Relaxed structures: Au3Zn with Ag on 10 of 24 Au sites

The cell and atoms relaxed within their starting symmetry. The learned potential PET-MAD chose the sites of any additives.

The crystal (Ag10Au14Zn8), relaxed in r2SCAN:
{"group": "C2", "cell": {"a": 34.377, "b": 5.581, "c": 5.581, "beta": 99.34}, "sites": [["Ag", "2a", 0, 0.6279, 0], ["Ag", "2b", 0, 0.1206, 0.5], ["Ag", "4c", 0.125, 0.1885, 0.6852], ["Ag", "4c", 0.125, 0.5647, 0.0614], ["Ag", "4c", 0.1251, 0.0681, 0.182], ["Ag", "4c", 0.25, 0.1244, 0.7466], ["Au", "2a", 0, 0.1268, 0], ["Au", "2b", 0, 0.6213, 0.5], ["Au", "4c", 0.0647, 0.3734, 0.315], ["Au", "4c", 0.0648, 0.8747, 0.8163], ["Au", "4c", 0.1249, 0.6905, 0.5595], ["Au", "4c", 0.1852, 0.3742, 0.4358], ["Au", "4c", 0.1852, 0.8742, 0.9359], ["Au", "4c", 0.2494, 0.1241, 0.2469], ["Zn", "4c", 0.0575, 0.3732, 0.8092], ["Zn", "4c", 0.0583, 0.8742, 0.3088], ["Zn", "4c", 0.1917, 0.8728, 0.4435], ["Zn", "4c", 0.1925, 0.3748, 0.9425]]}
